Relaxed surfaces of Zr2O (P-31m)

Miller indices refer to the conventional cell with roughly a = 5.6 Å, c = 5.2 Å. A slab's termination, or an adsorbate's site, needn't be the most stable one. Unless it was free, the lattice is the bulk crystal's, which may come from another functional.

A (0001) slab (9 O and 18 Zr atoms), relaxed in r2SCAN with the first 9 atoms held:
27
Lattice="5.6277 0 0 -2.8139 4.8738 0 0 0 29.3175" pbc="T T F"
O 2.814 1.625 12.713
O 0 3.249 12.713
Zr 3.753 0 14.033
Zr 0.937 1.623 14.033
Zr -1.877 3.25 14.033
O 0 0 15.319
Zr 1.874 0 16.605
Zr -0.937 1.623 16.605
Zr 1.877 3.25 16.605
O 2.814 1.625 7.879
O 0 3.249 7.879
Zr 3.707 0 8.817
Zr 0.96 1.664 8.817
Zr -1.853 3.21 8.817
O 0 0 10.15
Zr 1.871 0 11.391
Zr -0.936 1.62 11.391
Zr 1.878 3.253 11.391
O 2.814 1.625 17.937
O 0 3.249 17.937
Zr 3.751 0 19.258
Zr 0.938 1.625 19.258
Zr -1.876 3.249 19.258
O 0 0 20.461
Zr 1.852 0 21.776
Zr -0.926 1.604 21.776
Zr 1.888 3.27 21.776
